Relaxed structures: amorphous SiO2/HfO2 with an oxide layer of 75% Al and 25% In

Each slab has the added oxide between SiO2 below and HfO2 above. Learned potentials melted, quenched and relaxed it. DFT then relaxed only its middle, for up to 12 steps.

A slab (Al6Hf24In2O108Si24), relaxed in r2SCAN:
164
Lattice="10.5 0 0 0 10.5 0 0 0 29" pbc="T T F"
O 3.771 7.743 5.476
O 9.585 5.311 5.579
O 9.465 2.635 5.702
O 9.933 0.17 5.754
O 1.26 6.575 5.753
O 5.697 9.625 5.756
O 1.648 9.165 5.853
O 7.476 1.032 6.117
O 9.752 8.157 6.132
O 6.062 6.858 6.247
Si 2.315 7.725 6.172
Si 10.224 6.617 6.317
Si 5.131 8.196 6.263
Si 9.016 1.282 6.47
O 4.958 1.707 6.453
Si 9.757 3.975 6.507
Si 0.182 9.459 6.469
Si 6.038 0.501 6.579
O 5.662 4.224 6.821
O 0.708 3.971 7.224
Si 4.71 3.021 7.391
O 3.136 3.356 7.419
Si 5.891 5.716 7.421
O 8.655 4.036 7.696
O 2.402 7.455 7.782
O 4.741 8.423 7.833
O 9.818 6.382 7.889
O 0.458 9.829 8.045
O 6.136 0.165 8.139
O 9.345 1.273 8.091
Si 1.774 3.389 8.289
O 4.539 5.926 8.312
O 7.151 5.95 8.41
Si 8.667 5.42 8.53
Si 3.788 7.325 8.589
O 1.317 1.88 8.72
Si 0.189 0.711 8.879
O 5.104 2.772 8.935
Si 5.416 1.101 9.329
O 1.899 4.363 9.576
O 4.135 0.199 9.843
O 9.025 5.108 10.064
O 3.719 7.923 10.08
O 10.485 0.508 10.427
O 6.427 1.118 10.613
Si 4.164 9.331 10.791
O 8.504 2.596 11.144
Si 1.563 4.806 11.101
O 1.317 6.403 11.201
O 5.744 9.173 11.237
Si 9.17 4.053 11.289
O 8.334 9.783 11.341
O 0.262 3.992 11.637
Si 9.884 10.161 11.638
Si 6.83 10.314 11.564
O 0.361 8.904 11.782
O 2.817 4.362 12.035
O 3.247 9.463 12.085
Si 0.68 7.401 12.343
O 8.252 4.587 12.542
In 7.011 2.685 12.552
O 9.773 6.865 12.793
O 6.674 0.484 13.048
O 9.909 0.636 12.951
O 5.101 3.349 13.102
Si 3.898 4.461 13.213
O 6.871 6.927 13.222
O 4.415 5.98 13.368
Al 8.382 6.128 13.387
O 1.76 7.538 13.549
Al 3.111 8.619 13.58
O 4.279 0.592 14.094
Si 5.576 6.886 14.138
O 4.764 8.366 14.227
Si 10.404 1.221 14.342
O 1.565 1.528 14.297
Al 5.876 10.147 14.516
O 7.083 3.061 14.686
O 3.328 3.9 14.653
O 9.88 2.678 14.839
Si 2.91 0.694 14.911
O 8.778 5.538 14.991
O 7.133 9.042 14.98
O 2.318 9.643 14.969
Hf 5.135 2.678 15.3
Al 8.521 3.811 15.297
O 10.209 0.105 15.497
O 5.91 6.137 15.542
O 0.659 4.947 15.733
Hf 1.632 3.274 15.753
Al 0.768 9.195 15.848
O 6 0.911 15.892
O 9.993 7.969 15.863
O 3.277 1.724 16.094
Al 8.302 8.539 16.058
Hf 9.919 5.959 16.804
O 5.238 3.704 17.011
O 8.246 4.413 17.019
O 0.806 2.215 17.279
O 8.023 7.15 17.27
O 2.514 4.08 17.381
Hf 6.483 5.709 17.426
O 8.201 9.734 17.38
O 1.168 9.645 17.486
O 1.176 6.892 17.618
O 4.826 9.737 17.682
In 9.985 0.67 17.812
O 8.172 1.828 17.797
O 4.685 6.692 17.761
Hf 6.49 0.459 17.852
Hf 2.883 5.96 18.061
O 10.21 4.58 18.568
Hf 8.468 3.447 18.904
Hf 1.327 3.25 19.007
Hf 4.662 3.298 19.038
Hf 4.939 8.385 19.037
O 6.584 4.419 19.066
Hf 0.955 8.412 19.057
Hf 8.239 8.468 19.089
O 5.989 1.808 19.308
O 6.566 7.122 19.415
O 2.939 7.637 19.436
O 6.619 9.654 19.435
O 9.891 9.725 19.352
O 3.02 2.109 19.457
O 9.88 7.202 19.49
O 10.085 2.136 19.553
O 3.069 4.784 19.602
O 1.224 3.168 21.149
O 4.73 3.167 21.143
O 8.229 3.169 21.146
O 1.229 8.419 21.159
O 4.731 8.42 21.159
O 8.233 8.422 21.16
O 1.229 0.641 21.346
O 4.729 0.64 21.346
O 1.231 5.893 21.347
O 4.73 5.894 21.342
O 8.23 5.896 21.348
O 8.229 0.641 21.353
Hf 2.979 1.758 21.629
Hf 6.479 1.756 21.631
Hf 9.978 1.759 21.635
Hf 2.981 7.01 21.64
Hf 6.48 7.011 21.639
Hf 9.98 7.012 21.641
Hf 1.229 4.422 22.733
Hf 4.729 4.42 22.728
Hf 8.227 4.42 22.731
Hf 1.229 9.675 22.742
Hf 4.729 9.675 22.743
Hf 8.229 9.673 22.746
O 2.98 3.129 23.098
O 6.478 3.127 23.1
O 9.976 3.128 23.106
O 2.979 8.381 23.113
O 6.481 8.379 23.115
O 9.982 8.381 23.116
O 2.979 0.325 23.164
O 6.476 0.322 23.167
O 9.98 0.324 23.168
O 2.981 5.569 23.161
O 6.477 5.568 23.16
O 9.979 5.569 23.161

A slab (Al6Hf24In2O108Si24), relaxed in r2SCAN:
164
Lattice="10.5 0 0 0 10.5 0 0 0 29" pbc="T T F"
O 0.125 0.099 5.441
O 0.422 7.996 5.498
O 2.744 9.601 5.647
O 8.546 9.056 5.744
O 8.246 1.367 5.865
Si 1.164 9.407 5.906
O 7.656 3.997 6.049
O 8.871 6.288 6.008
Si 9.131 0.048 6.147
Si 9.46 7.758 6.228
O 4.395 0.877 6.597
O 6.388 6.367 6.584
O 4.925 8.612 6.662
Si 7.702 5.45 6.784
Si 3.871 9.848 6.832
Si 7.792 2.586 6.855
O 3.899 6.18 7.305
Si 5.206 7.167 7.345
O 3.931 3.467 7.409
O 6.352 2.299 7.508
O 1.158 9.436 7.518
Si 4.771 2.083 7.64
O 9.299 10.493 7.777
O 9.624 7.905 7.864
O 8.867 2.793 8.066
Si 3.706 4.853 8.24
Si 10.282 9.322 8.324
O 7.91 5.144 8.389
O 3.472 9.816 8.42
O 2.251 5.004 8.939
O 5.641 7.363 8.91
O 4.45 1.598 9.154
Si 8.786 3.986 9.177
O 4.851 4.928 9.417
O 10.195 4.767 9.51
Si 3.896 0.149 9.739
O 0.051 9.574 9.868
Si 1.186 4.701 10.125
Si 5.331 6.323 10.102
O 8.172 3.46 10.557
O 5.111 10.105 10.64
O 2.562 10.322 10.605
O 1.269 3.244 10.77
O 7.432 0.971 10.887
O 7.32 8.782 10.895
O 6.669 6.19 11.03
O 4.093 6.885 11.008
Si 1.043 10.059 11.045
O 1.671 5.732 11.335
Si 6.573 10.178 11.298
Si 7.304 2.484 11.536
O 5.765 2.903 11.533
O 0.597 0.958 11.704
Si 7.53 7.385 11.69
O 9.131 7.158 11.857
O 3.142 2.02 12.023
Si 1.561 2.237 11.991
Si 3.112 6.055 12.007
O 0.813 8.86 12.113
Al 4.406 3.04 12.532
O 4.027 4.789 12.512
Si 10.034 8.164 12.8
O 6.47 10.164 12.942
O 7.755 2.518 13.085
O 6.879 7.608 13.223
O 3.022 6.88 13.423
O 8.931 9.255 13.358
O 1.141 2.774 13.475
Si 7.343 9.108 13.802
O 0.184 7.357 14.029
O 4.858 2.711 14.292
In 4.995 5.96 14.256
O 2.143 0.46 14.425
Al 6.764 2.844 14.478
Al 1.854 7.073 14.734
Si 1.456 1.855 14.777
O 6.565 4.582 14.823
O 3.67 4.873 15.363
O 7.354 9.363 15.386
O 4.679 9.502 15.362
Al 3.046 9.971 15.544
O 8.608 6.276 15.557
Si 4.023 3.351 15.657
O 2.118 8.509 15.654
O 0.169 1.791 15.762
O 7.306 1.828 15.793
O 2.563 2.558 15.805
Al 10.013 7.225 15.773
In 8.985 0.434 15.859
O 1.052 6.069 15.902
O 5.679 6.95 15.922
O 10.071 9.149 16.063
Hf 7.163 5.568 16.511
Hf 5.827 8.882 16.731
O 4.932 3.075 16.972
O 2.824 10.447 17.293
O 10.214 7.25 17.549
Hf 1.028 9.108 17.53
O 10.422 3.995 17.575
O 7.635 3.929 17.713
O 8.204 0.512 17.791
Hf 1.157 2.427 17.787
O 7.372 7.291 17.802
O 5.538 0.134 17.861
Hf 6.658 1.966 17.897
O 2.486 4.04 17.898
Hf 1.226 5.675 17.945
O 0.454 0.515 17.955
O 2.162 7.48 18.041
O 4.781 8.125 18.564
O 5.319 5.367 18.881
Hf 3.857 0.4 19.06
Hf 4.042 3.888 19.154
Hf 9.111 3.978 19.188
Hf 9.176 7.44 19.246
Hf 9.457 0.55 19.319
O 5.148 2.172 19.339
O 10.279 9.112 19.328
O 2.601 1.98 19.433
Hf 6.219 7.062 19.419
Al 3.247 7.533 19.392
O 10.402 2.37 19.45
O 10.332 5.678 19.487
O 7.879 2.155 19.681
O 2.745 5.768 19.734
O 7.813 5.74 19.808
O 7.596 8.762 19.807
O 2.744 9.237 19.777
O 3.828 0.375 21.357
O 9.08 0.376 21.368
O 3.828 3.882 21.362
O 9.079 3.879 21.369
O 3.828 7.375 21.359
O 9.081 7.373 21.369
O 1.299 3.879 21.549
O 1.301 0.375 21.555
O 6.553 0.376 21.558
O 6.554 3.877 21.559
O 1.298 7.372 21.555
O 6.552 7.376 21.561
Hf 2.417 2.128 21.837
Hf 7.67 2.126 21.849
Hf 2.419 5.626 21.841
Hf 2.416 9.124 21.838
Hf 7.67 5.628 21.852
Hf 7.668 9.126 21.851
Hf 5.078 0.375 22.943
Hf 10.336 0.374 22.95
Hf 5.082 3.876 22.946
Hf 5.078 7.376 22.947
Hf 10.336 3.875 22.95
Hf 10.333 7.373 22.953
O 3.785 2.127 23.311
O 9.04 2.126 23.323
O 3.784 5.635 23.32
O 9.037 5.632 23.329
O 3.785 9.127 23.312
O 9.041 9.127 23.322
O 0.983 2.128 23.366
O 6.227 2.126 23.37
O 0.982 5.621 23.373
O 6.226 5.624 23.374
O 0.983 9.123 23.372
O 6.227 9.127 23.375

A slab (Al6Hf24In2O108Si24), relaxed in r2SCAN:
164
Lattice="10.5 0 0 0 10.5 0 0 0 29" pbc="T T F"
O 7.008 1.477 5.49
O 7.602 4.289 5.523
O 7.91 9.407 5.576
O 3.692 1.853 5.691
O 8.846 6.849 5.749
O 3.615 4.779 5.791
O 2.352 7.379 5.866
O 5.194 10.15 5.894
O 0.074 8.82 6.099
Si 6.789 10.482 6.135
O 2.514 9.981 6.193
Si 7.038 2.917 6.26
Si 9.007 8.393 6.302
Si 3.836 0.393 6.444
Si 3.943 3.288 6.445
Si 7.943 5.652 6.396
Si 2.973 6.073 6.614
Si 1.629 8.667 6.587
O 6.534 6.389 6.708
O 5.534 3.272 6.801
O 8.116 2.613 7.426
O 1.665 5.462 7.365
O 4.109 6.675 7.62
O 2.869 3.189 7.675
O 8.678 5.124 7.76
O 6.96 10.434 7.756
O 8.649 8.45 7.9
O 3.984 0.674 8.05
O 0.127 3.354 7.979
Si 5.672 6.67 8.039
Si 1.584 4.051 8.143
O 1.655 8.47 8.213
Si 9.042 3.619 8.274
O 6.181 8.06 8.735
Si 7.398 9.168 8.676
O 5.913 5.393 9.007
Si 3.758 0.715 9.669
O 1.828 4.281 9.749
Si 1.655 8.867 9.753
O 8.885 3.412 9.86
O 2.632 10.094 10.029
O 7.905 9.277 10.174
O 3.179 2.099 10.266
O 0.146 9.137 10.311
O 9.185 0.865 10.396
O 5.118 0.391 10.507
Si 5.689 5.361 10.619
O 2.069 7.623 10.72
Si 2.033 3.086 10.836
Si 9.255 9.841 10.831
O 0.627 2.323 10.942
Si 9.516 2.355 10.923
O 4.14 5.867 10.921
O 5.951 3.866 11.055
O 6.717 6.355 11.401
Si 3.114 6.796 11.719
O 9.391 6.351 11.854
Si 5.44 0.351 12.122
O 2.385 3.571 12.342
O 8.871 2.559 12.351
In 0.253 7.681 12.444
O 9.281 9.381 12.386
Si 7.903 6.252 12.516
O 6.454 9.712 12.532
O 1.86 6.048 12.55
Al 6.336 3.524 12.685
O 3.863 7.841 12.652
O 5.943 1.771 12.78
O 3.957 0.187 12.886
O 7.723 4.717 13.175
Si 1.71 4.601 13.444
Al 7.803 9.136 13.451
O 7.793 7.407 13.625
Al 3.303 9.187 13.559
Al 9.065 3.596 13.735
O 5.006 4.004 13.694
O 0.158 4.321 13.773
O 1.489 8.741 13.75
In 4.266 1.992 14.296
O 2.61 4.821 14.728
O 2.257 1.928 14.871
O 8.175 10.043 14.881
O 8.189 2.691 14.96
Al 4.318 4.779 15.132
O 5.481 0.438 15.291
O 3.326 9.391 15.323
Al 1.598 8.953 15.531
Hf 7.426 1.086 15.723
O 4.862 6.279 15.796
O 4.638 3.207 16.018
O 0.887 0.012 16.081
Si 1.795 1.365 16.259
O 0.654 8.075 16.696
Hf 4.732 9.991 16.906
O 3.116 1.019 17.242
O 8.664 0.84 17.358
O 0.786 2.12 17.367
O 8.772 5.298 17.393
O 3.555 8.303 17.544
O 6.072 8.601 17.484
O 6.07 1.269 17.577
O 6.193 4.898 17.684
Hf 5.045 6.666 17.676
O 8.894 8.32 17.737
Hf 10.074 9.914 17.705
O 3.675 4.867 17.834
Hf 10.136 6.601 17.846
Hf 5.175 3.227 17.926
O 0.715 4.721 17.945
Si 0.291 3.25 18.474
O 1.279 10.08 18.878
Hf 7.716 4.974 19.028
Hf 7.608 1.221 19.143
O 1.307 6.844 19.116
Hf 2.56 1.264 19.25
Hf 2.392 5.096 19.223
Hf 2.564 8.439 19.203
Hf 7.477 8.465 19.193
O 6.807 3.091 19.301
O 9.393 3.074 19.274
O 6.561 6.7 19.28
O 3.991 2.78 19.525
O 1.469 3.069 19.595
O 9.185 6.527 19.639
O 3.831 6.689 19.62
O 6.575 10.149 19.63
O 3.789 10.166 19.585
O 9.192 10.167 19.573
O 8.064 1.341 21.259
O 2.814 1.358 21.26
O 8.064 4.842 21.254
O 2.815 4.852 21.253
O 8.064 8.344 21.258
O 2.814 8.36 21.257
O 5.343 4.849 21.449
O 5.344 1.349 21.453
O 0.093 1.351 21.455
O 0.093 4.849 21.455
O 0.091 8.354 21.457
O 5.343 8.352 21.451
Hf 4.228 3.099 21.738
Hf 9.479 3.098 21.741
Hf 4.231 6.601 21.735
Hf 9.481 6.598 21.74
Hf 4.227 10.101 21.742
Hf 9.477 10.101 21.744
Hf 6.813 1.344 22.844
Hf 1.564 1.354 22.847
Hf 6.816 4.844 22.839
Hf 1.569 4.851 22.842
Hf 6.814 8.344 22.842
Hf 1.566 8.354 22.844
O 2.862 3.107 23.215
O 8.108 3.092 23.212
O 2.865 6.604 23.207
O 8.113 6.588 23.212
O 2.859 10.105 23.217
O 8.108 10.089 23.218
O 0.418 3.103 23.271
O 5.667 3.097 23.266
O 0.424 6.603 23.266
O 5.671 6.597 23.263
O 0.417 10.106 23.273
O 5.666 10.097 23.27

A slab (Al6Hf24In2O108Si24), relaxed in r2SCAN:
164
Lattice="10.5 0 0 0 10.5 0 0 0 29" pbc="T T F"
O 9.705 2.914 5.435
O 0.666 5.363 5.353
O 2.442 7.147 5.722
O 4.953 0.424 5.793
O 10.183 0.298 5.862
O 7.594 1.298 5.873
O 0.193 8.203 5.959
O 2.316 9.972 5.959
Si 9.18 1.547 6.211
Si 10.303 4.247 6.168
O 4.221 5.457 6.201
Si 0.956 6.766 6.176
O 5.508 2.968 6.328
O 4.506 8.368 6.421
Si 0.749 9.684 6.425
Si 6.073 1.426 6.475
O 6.653 5.391 6.466
Si 3.874 9.891 6.496
O 9.153 5.271 6.627
Si 3.725 6.947 6.658
Si 5.353 4.503 6.846
O 0.578 3.699 7.489
Si 7.882 5.614 7.472
O 9.308 1.839 7.81
O 0.909 6.389 7.775
O 6.154 0.969 8.041
O 7.91 7.113 8.122
O 0.769 9.697 8.058
O 3.804 10.355 8.06
O 3.369 6.848 8.255
O 5.13 4.514 8.467
Si 10.492 2.656 8.585
O 7.689 4.542 8.693
Si 4.909 0.551 9.01
O 1.204 1.643 8.963
Si 2.011 6.292 8.961
Si 0.908 0.095 9.414
Si 6.319 4.69 9.549
O 2.227 4.841 9.686
Si 7.661 7.13 9.768
O 4.439 1.829 9.879
O 9.913 3.381 9.902
O 5.37 9.926 10.05
O 6.346 6.215 10.109
O 1.572 7.285 10.146
O 10.024 0.058 10.248
O 8.938 6.448 10.511
O 7.469 8.544 10.459
O 2.039 10.156 10.481
O 6.262 3.6 10.706
O 7.604 0.594 10.912
Si 6.643 9.799 11.026
Si 5.01 2.673 11.143
Si 2.432 4.373 11.241
Si 9.113 0.472 11.527
Si 10.162 3.309 11.502
O 3.83 3.687 11.574
O 1.271 3.365 11.718
Si 1.75 7.161 11.737
O 9.542 1.949 12.088
Si 9.306 6.219 12.067
Si 2.243 9.975 12.087
O 2.381 5.734 12.15
O 9.573 4.638 12.251
O 0.206 7.184 12.323
O 2.564 8.384 12.323
O 5.534 1.817 12.392
O 3.538 0.317 12.515
O 6.026 9.719 12.535
O 9.018 9.821 12.636
O 1.039 10.399 13.033
Si 5.065 0.406 13.076
O 8.494 7.04 13.166
Al 9.619 8.408 13.39
O 4.86 0.574 14.646
O 1.573 1.903 14.669
Al 0.817 0.148 14.802
O 0.184 8.595 14.755
O 4.166 8.049 14.904
Al 3.275 1.295 14.994
O 3.753 2.903 15.534
In 4.315 6.225 15.561
O 2.477 10.321 15.605
In 1.689 3.582 15.795
O 9.975 0.477 15.877
O 2.282 5.573 16
O 5.779 4.937 16.095
O 9.873 5.855 16.25
Hf 0.685 7.34 16.242
Al 3.501 8.992 16.195
Al 5.181 3.292 16.462
O 6.232 1.982 16.901
O 2.357 8.019 17.103
O 4.644 9.31 17.545
O 10.382 8.668 17.611
Hf 9.653 0.084 17.735
O 1.189 3.755 17.794
O 4.357 6.58 17.828
O 4.318 4 17.93
O 7.673 6.878 17.866
O 7.7 9.878 17.932
Hf 5.898 0.392 18.041
O 7.728 4.279 17.969
Hf 9.281 5.638 18.141
O 3.953 1.204 18.215
O 0.961 0.93 18.266
Hf 2.599 5.539 18.326
Hf 6.101 5.593 18.265
O 0.753 6.332 18.281
Al 2.505 0.539 18.906
O 9.242 1.812 18.933
Hf 4.296 8.182 19.335
Hf 0.654 2.725 19.42
Hf 7.757 8.341 19.39
Hf 7.731 2.991 19.483
Hf 0.686 8.043 19.469
O 6.104 1.782 19.577
Hf 4.228 2.805 19.551
O 2.622 7.036 19.722
O 9.383 7.037 19.712
O 6.003 7.099 19.677
O 9.589 4.221 19.824
O 2.528 9.543 19.773
O 2.605 4.329 19.911
O 5.991 4.346 19.907
O 5.919 9.614 19.85
O 9.584 9.575 19.863
O 2.439 1.855 20.064
O 4.264 3.191 21.548
O 7.762 3.195 21.547
O 0.769 8.444 21.534
O 4.264 8.442 21.545
O 7.763 8.444 21.538
O 0.761 3.193 21.552
O 0.767 0.473 21.731
O 4.268 0.469 21.744
O 7.765 0.472 21.738
O 0.769 5.718 21.737
O 4.266 5.718 21.738
O 7.767 5.722 21.735
Hf 2.517 4.603 22.031
Hf 6.016 4.604 22.026
Hf 9.515 4.606 22.032
Hf 2.516 9.855 22.023
Hf 6.017 9.856 22.028
Hf 9.516 9.859 22.017
Hf 0.765 1.938 23.132
Hf 4.267 1.941 23.133
Hf 7.766 1.943 23.131
Hf 0.769 7.195 23.12
Hf 4.268 7.189 23.128
Hf 7.768 7.194 23.123
O 9.518 0.795 23.548
O 2.516 3.235 23.507
O 6.014 3.235 23.502
O 9.509 3.239 23.509
O 2.511 8.487 23.498
O 6.02 8.484 23.5
O 9.518 8.49 23.488
O 2.513 0.793 23.552
O 6.019 0.793 23.559
O 2.519 6.045 23.553
O 6.017 6.043 23.551
O 9.518 6.049 23.551

A slab (Al6Hf24In2O108Si24), relaxed in r2SCAN:
164
Lattice="10.5 0 0 0 10.5 0 0 0 29" pbc="T T F"
O 9.567 7.525 5.289
O 6.724 8.22 5.267
O 1.742 6.793 5.744
O 4.538 7.1 5.788
Si 8.147 7.855 6.057
Si 5.357 8.448 6.206
Si 0.199 6.823 6.267
O 7.968 3.675 6.437
O 10.166 5.298 6.516
Si 3.17 6.574 6.517
O 4.016 9.436 6.548
O 6.979 1.038 6.729
O 5.403 3.307 6.717
O 3.407 5.007 6.768
O 8.493 9.266 6.839
O 7.877 6.436 6.901
Si 6.842 2.643 7.065
Si 8.683 5.002 7.123
O 6.141 8.973 7.563
Si 7.304 10.127 7.55
Si 4.506 4.257 7.684
O 0.11 7.643 7.669
O 3.148 7.397 7.921
Si 3.329 9.028 7.996
O 1.824 9.548 8.246
O 5.345 5.358 8.597
O 6.963 2.756 8.675
O 3.683 3.305 8.695
O 8.854 4.557 8.696
Si 0.592 8.653 8.833
O 7.638 0.006 9.077
O 9.391 1.949 9.322
O 4.172 9.455 9.312
O 10.077 9.801 9.316
Si 8.327 3.2 9.459
Si 9.022 0.401 9.793
Si 3.356 3.607 10.232
Si 5.334 5.673 10.219
O 0.853 7.724 10.161
O 6.615 8.417 10.229
Si 4.986 8.584 10.404
O 2.204 4.754 10.532
O 4.455 7.03 10.456
O 2.817 2.203 10.782
O 4.691 4.325 10.876
O 6.777 5.977 10.941
O 7.967 3.44 11.025
Si 7.371 7.471 11.321
O 8.987 7.456 11.306
O 8.714 0.255 11.369
Si 0.101 7.488 11.575
O 4.776 9.344 11.805
O 0.596 0.918 11.86
Si 1.633 4.781 12.047
Si 1.875 1.882 12.073
O 0.326 5.84 12.141
O 1.105 3.31 12.372
Si 9.65 0.744 12.617
Si 7.933 3.287 12.635
O 6.872 8.024 12.776
O 0.708 8.335 12.753
O 2.886 1.332 13.149
O 8.986 2.169 13.094
O 2.806 5.146 13.091
Si 5.709 9.153 13.123
O 6.502 3.105 13.432
O 8.27 4.736 13.405
O 6.24 0.058 13.653
Al 9.823 5.561 13.752
O 9.719 10.28 13.862
O 4.759 8.38 14.201
O 9.598 7.123 14.445
Al 0.251 8.974 14.376
O 0.406 4.575 14.601
Al 6.633 4.572 14.611
Si 3.288 5.395 14.614
O 4.945 5.374 14.642
Al 2.57 0.936 14.796
O 2.004 9.687 14.819
Hf 5.951 1.508 14.999
O 2.763 6.823 15.098
Al 3.229 8.491 15.102
O 1.35 2.067 15.245
O 4.141 1.11 15.564
Si 1.121 3.586 15.651
O 2.742 4.282 15.742
O 7.292 5.861 15.72
In 5.536 7.152 15.875
O 6.581 3.428 15.982
O 10.296 8.828 16.143
Hf 8.756 7.412 16.256
O 7.067 8.484 16.313
O 6.997 0.706 16.354
O 4.122 8.566 16.643
O 0.347 3.644 17.024
Hf 7.114 4.467 17.664
O 5.252 5.856 17.688
O 8.9 5.963 17.762
Hf 7.229 9.963 17.829
O 1.797 0.362 17.945
O 9.061 0.508 17.978
In 3.507 4.554 18.029
O 1.786 8.316 17.961
O 8.812 8.516 18.074
Hf 0.126 9.512 18.127
O 5.248 0.068 18.22
Hf 3.428 9.583 18.206
O 1.625 5.431 18.258
O 8.642 3.525 18.549
Al 10.448 4.431 18.534
O 5.883 3.288 18.661
O 3.38 2.701 18.876
O 6.743 8.248 19.291
Hf 1.797 1.639 19.516
Hf 5.206 1.629 19.469
Hf 9.024 1.775 19.479
Hf 1.784 6.974 19.483
Hf 8.745 7.064 19.526
O 0.32 2.956 19.574
Hf 5.348 6.883 19.559
O 3.705 8.126 19.553
O 0.053 8.136 19.724
O 7.141 0.798 19.817
O 7.076 5.683 19.895
O 0.099 0.383 19.981
O 3.49 0.413 20.021
O 3.618 5.603 19.976
O 10.339 5.619 19.961
O 1.801 1.57 21.625
O 5.312 1.571 21.622
O 8.806 1.577 21.623
O 1.809 6.819 21.618
O 5.304 6.822 21.62
O 8.805 6.825 21.617
O 1.806 4.29 21.814
O 5.305 4.292 21.81
O 8.806 4.297 21.818
O 1.804 9.542 21.815
O 5.305 9.544 21.819
O 8.804 9.547 21.814
Hf 0.054 0.162 22.107
Hf 3.554 0.156 22.105
Hf 7.055 0.163 22.107
Hf 0.057 5.409 22.1
Hf 3.556 5.408 22.101
Hf 7.054 5.411 22.1
Hf 1.805 2.823 23.208
Hf 5.306 2.825 23.205
Hf 8.805 2.824 23.209
Hf 1.804 8.07 23.203
Hf 5.304 8.071 23.206
Hf 8.804 8.075 23.202
O 0.052 1.529 23.583
O 3.557 1.528 23.575
O 7.059 1.53 23.583
O 0.056 3.972 23.632
O 3.556 3.97 23.631
O 7.053 3.973 23.629
O 0.057 6.778 23.572
O 3.555 6.776 23.576
O 7.054 6.779 23.575
O 0.053 9.22 23.631
O 3.552 9.218 23.634
O 7.055 9.22 23.632

A slab (Al6Hf24In2O108Si24), relaxed in r2SCAN:
164
Lattice="10.5 0 0 0 10.5 0 0 0 29" pbc="T T F"
O 8.241 4.316 5.329
O 0.232 5.026 5.448
O 5.349 4.508 5.461
O 10.277 2.437 5.85
O 2.716 5.594 5.862
O 0.695 7.567 5.918
Si 9.689 3.949 6.034
Si 6.854 4.629 6.143
O 0.072 10.287 6.097
O 8.18 1.117 6.29
Si 1.188 6.043 6.265
O 2.595 9.152 6.277
Si 3.985 4.705 6.387
O 5.634 1.477 6.51
Si 9.772 1.103 6.648
O 3.477 3.138 6.625
Si 0.996 9.025 6.585
O 6.851 6.189 6.653
O 5.046 8.304 7.09
Si 7.044 1.832 7.205
Si 4.295 1.884 7.322
O 6.988 3.467 7.295
Si 3.743 9.258 7.426
O 3.729 0.395 7.64
O 4.532 5.652 7.637
Si 5.669 6.847 7.592
O 9.613 4.097 7.661
O 0.929 5.877 7.876
O 0.747 9.041 8.195
O 9.845 1.242 8.3
O 8.269 9.083 8.503
O 7.288 1.22 8.701
O 4.702 2.615 8.707
Si 10.188 5.199 8.7
O 3.22 8.6 8.819
Si 8.623 0.196 8.977
O 8.946 6.193 8.984
O 6.398 7.083 9.018
Si 7.99 7.538 9.243
Si 1.702 8.843 9.535
O 0.373 4.619 10.02
Si 3.982 2.792 10.148
O 2.935 1.582 10.321
O 3.023 4.077 10.434
O 0.455 8.094 10.354
O 9.194 10.357 10.493
O 8.339 7.89 10.79
O 2.136 9.774 10.786
Si 1.593 4.611 11.089
Si 9.666 8.796 11.073
O 5.248 2.605 11.171
Si 2.864 0.503 11.519
O 1.951 6.012 11.771
O 4.426 0.257 11.995
Si 5.438 1.481 12.328
O 0.998 3.739 12.314
O 9.868 9.094 12.63
O 2.101 1.04 12.805
O 4.384 6.909 12.773
O 6.838 0.906 12.906
O 9.519 2.205 12.86
In 8.935 0.33 13.031
Al 2.955 6.039 13.16
Si 10.354 3.431 13.426
O 5.062 2.332 13.669
O 6.525 5.614 13.698
Si 5.55 6.893 13.864
O 9.514 4.728 13.998
O 6.367 8.287 14.009
O 3.297 4.478 14.1
Al 1.859 1.442 14.446
O 2.088 6.725 14.628
O 0.813 2.918 14.7
Si 4.329 3.323 14.668
Al 6.848 1.174 14.84
O 7.962 10.197 14.878
O 7.688 2.677 14.965
Hf 7.622 4.601 14.969
O 8.584 7.474 15.036
Si 7.452 8.628 15.193
O 1.225 0.136 15.302
O 4.727 6.693 15.293
In 10.452 6.837 15.268
O 3.163 2.354 15.365
O 5.339 4.01 15.7
Si 3.248 6.965 15.855
O 5.712 0.963 16.113
Hf 2.013 4.028 16.056
O 0.33 5.076 16.359
O 3.157 8.462 16.373
Al 1.729 9.473 16.432
O 6.74 8.611 16.631
O 0.52 8.22 16.707
O 7.317 5.349 16.783
O 2.919 5.718 16.9
O 1.446 3.043 17.724
Hf 5.639 4.76 17.685
O 4.1 3.107 17.898
O 1.899 10.48 17.892
Hf 5.355 1.387 17.955
O 6.63 2.983 17.994
Al 5.675 8.373 17.986
O 9.458 2.946 18.129
O 4.918 6.745 18.183
Hf 0.015 4.711 18.349
O 9.656 6.583 18.261
O 4.719 9.875 18.255
O 9.778 9.949 18.257
Hf 0.3 1.276 18.451
Al 0.053 8.203 18.459
O 6.955 0.953 19.24
O 1.723 8.075 19.169
O 7.016 8.288 19.231
O 6.901 4.942 19.435
O 1.676 4.976 19.401
Hf 3.176 6.567 19.437
Hf 7.956 2.977 19.474
Hf 2.867 3.125 19.492
Hf 3.075 9.969 19.482
Hf 8.084 6.535 19.566
Hf 8.233 9.966 19.572
O 4.119 1.328 19.88
O 1.562 1.503 19.879
O 9.367 1.28 20.021
O 9.327 4.719 20.023
O 4.146 4.772 19.968
O 4.097 8.272 20.095
O 9.478 8.253 20.054
O 2.985 3.036 21.643
O 8.235 3.03 21.644
O 2.984 6.531 21.643
O 8.234 6.534 21.643
O 2.983 10.03 21.642
O 8.233 10.033 21.645
O 0.265 3.031 21.84
O 5.513 3.031 21.841
O 0.263 6.527 21.84
O 5.513 6.533 21.839
O 0.261 10.03 21.84
O 5.514 10.032 21.84
Hf 4.401 1.281 22.124
Hf 9.65 1.281 22.126
Hf 4.399 4.782 22.127
Hf 9.649 4.779 22.127
Hf 4.399 8.283 22.125
Hf 9.649 8.278 22.126
Hf 1.737 3.031 23.23
Hf 6.987 3.031 23.23
Hf 1.737 6.528 23.23
Hf 6.985 6.532 23.229
Hf 1.736 10.029 23.227
Hf 6.987 10.031 23.231
O 3.033 1.283 23.595
O 8.284 1.284 23.602
O 3.033 4.784 23.602
O 8.281 4.782 23.598
O 3.034 8.281 23.6
O 8.284 8.281 23.602
O 0.592 1.281 23.653
O 5.841 1.281 23.655
O 0.59 4.779 23.656
O 5.84 4.783 23.654
O 0.592 8.279 23.65
O 5.842 8.284 23.653
